Relaxed surfaces of SrF4Tl2 (I4/mmm)

Miller indices refer to the conventional cell with roughly a = 4.1 Å, c = 16.8 Å. A slab's termination, or an adsorbate's site, needn't be the most stable one. Unless it was free, the lattice is the bulk crystal's, which may come from another functional.

A (001) slab (8 F, 2 Sr and 4 Tl atoms), relaxed in r2SCAN+rVV10:
14
Lattice="4.1634 0 0 0 4.1634 0 0 0 29.07" pbc="T T F"
Tl 0 0 7.777
F 2.082 0 9.19
F 0 2.082 9.19
Sr 2.082 2.082 10.604
F 2.082 0 12.016
F 0 2.082 12.016
Tl 0 0 13.423
Tl 2.082 2.082 15.647
F 2.082 0 17.054
F 0 2.082 17.054
Sr 0 0 18.466
F 2.082 0 19.88
F 0 2.082 19.88
Tl 2.082 2.082 21.293

A (001) slab (12 F, 3 Sr and 6 Tl atoms), relaxed in r2SCAN+rVV10 with the first 7 atoms held:
21
Lattice="4.1634 0 0 0 4.1634 0 0 0 37.042" pbc="T T F"
Tl 2.082 2.082 15.672
F 2.082 0 17.098
F 0 2.082 17.098
Sr 0 0 18.521
F 2.082 0 19.944
F 0 2.082 19.944
Tl 2.082 2.082 21.37
Tl 0 0 7.777
F 2.082 0 9.19
F 0 2.082 9.19
Sr 2.082 2.082 10.604
F 2.082 0 12.016
F 0 2.082 12.016
Tl 0 0 13.423
Tl 0 0 23.619
F 2.082 0 25.026
F 0 2.082 25.026
Sr 2.082 2.082 26.438
F 2.082 0 27.852
F 0 2.082 27.852
Tl 0 0 29.265
